Relaxed surfaces of IrSiTe (P21/c)

Miller indices refer to the conventional cell with roughly a = 6.3 Å, b = 6.2 Å, c = 6.3 Å, beta = 112.7°. A slab's termination, or an adsorbate's site, needn't be the most stable one. Unless it was free, the lattice is the bulk crystal's, which may come from another functional.

A (100) slab (8 Ir, 8 Si and 8 Te atoms), relaxed in r2SCAN:
24
Lattice="6.2897 0 0 0 6.3635 0 0 0 24.1196" pbc="T T F"
Te 3.795 1.829 7.02
Te 5.639 5.01 7.02
Ir 0.056 1.004 7.991
Ir 3.089 4.186 7.991
Si 2.231 0.099 8.297
Si 0.914 3.281 8.297
Si 5.351 0.448 9.981
Si 4.083 3.63 9.981
Ir 6.196 2.652 10.38
Ir 3.239 5.833 10.38
Te 2.4 1.915 11.121
Te 0.745 5.097 11.121
Te 5.545 2.551 12.999
Te 3.89 5.733 12.999
Ir 3.051 1.815 13.74
Ir 0.094 4.997 13.74
Si 0.938 0.837 14.139
Si 2.207 4.019 14.139
Si 4.059 1.186 15.822
Si 5.375 4.368 15.822
Ir 6.234 0.281 16.128
Ir 3.201 3.463 16.128
Te 0.65 2.638 17.1
Te 2.495 5.82 17.1

A (001) slab (8 Ir, 8 Si and 8 Te atoms), relaxed in r2SCAN:
24
Lattice="6.2897 0 0 0 6.3587 0 0 0 24.3344" pbc="T T F"
Te 2.425 2.68 7.067
Si 0.974 5.808 7.627
Ir 0.012 3.757 7.752
Ir 3.017 0.321 8.132
Si 4.107 4.513 8.226
Te 5.524 1.266 8.296
Si 2.211 0.709 10.247
Te 0.771 3.911 10.174
Ir 3.258 4.93 10.466
Ir 0.105 1.466 10.964
Si 5.355 5.687 11.184
Te 3.896 2.465 11.31
Te 2.393 5.158 13.025
Si 0.935 1.937 13.15
Ir 6.185 6.158 13.37
Ir 3.032 2.693 13.868
Si 4.078 0.555 14.088
Te 5.518 3.713 14.161
Te 0.766 6.358 16.039
Si 2.183 3.11 16.108
Ir 3.273 0.944 16.203
Ir 6.277 3.866 16.583
Si 5.316 1.815 16.708
Te 3.864 4.943 17.267

A (31-1) slab (24 Ir, 24 Si and 24 Te atoms), relaxed in r2SCAN:
72
Lattice="8.9473 0 0 2.8242 13.0138 0 0 0 27.3206" pbc="T T F"
Te 4.229 9.268 7.502
Si 4.41 6.582 7.686
Ir 6.612 7.686 7.949
Ir 2.159 7.631 8.048
Te 7.775 10.019 7.953
Si 8.818 6.88 8.213
Te 3.35 3.512 9.119
Si 10.09 9.478 9.162
Te 5.93 0.023 9.507
Te 7.527 3.998 9.477
Ir 5.279 5.628 9.609
Ir 10 5.441 9.657
Si 3.092 6.499 9.844
Si 4.354 10.65 9.815
Te 0.512 0.86 9.899
Ir 11.106 11.545 9.866
Ir 6.582 11.601 9.897
Si 6.293 7.646 10.217
Si 2.847 0.416 11.103
Te 8.687 7.107 11.241
Ir 5.501 9.431 11.517
Si 5.921 1.59 11.625
Ir 9.828 9.535 11.56
Si 7.66 10.447 11.554
Ir 3.718 2.528 11.756
Ir 8.083 2.599 11.786
Te 1.433 3.926 11.789
Te 3.176 8.15 11.793
Si 10.768 11.655 12.126
Te 4.951 4.854 12.152
Si 7.326 4.342 13.18
Te 4.239 11.159 13.176
Ir 7.123 0.409 13.429
Si 0.335 1.411 13.448
Ir 2.526 0.543 13.499
Te 7.639 12.101 13.622
Te 6.043 7.896 13.699
Ir 8.331 6.441 13.822
Si 1.575 5.572 13.873
Ir 3.734 6.574 13.891
Si 3.532 2.641 14.141
Te 9.443 8.838 14.144
Te 5.906 2.129 15.169
Si 2.914 8.342 15.195
Te 9.425 3.057 15.531
Ir 2.775 4.384 15.535
Te 10.505 11.847 15.528
Ir 7.139 4.455 15.564
Si 4.937 5.393 15.696
Si 6.022 9.55 15.767
Ir 3.854 10.462 15.76
Ir 8.181 10.566 15.804
Te 4.994 12.89 16.079
Si 8.01 6.568 16.217
Si 7.389 12.351 17.103
Te 1.399 6.123 17.422
Ir 7.099 8.396 17.423
Si 7.765 0.485 17.477
Ir 2.576 8.452 17.455
Si 9.328 9.347 17.505
Ir 5.579 1.356 17.711
Ir 0.858 1.542 17.664
Te 3.33 2.985 17.843
Te 4.927 6.96 17.813
Te 7.508 3.471 18.202
Si 3.592 10.519 18.159
Si 2.04 0.103 19.108
Ir 11.523 12.366 19.272
Te 5.906 9.978 19.367
Ir 7.07 12.311 19.371
Si 6.448 0.401 19.635
Te 9.453 10.73 19.819
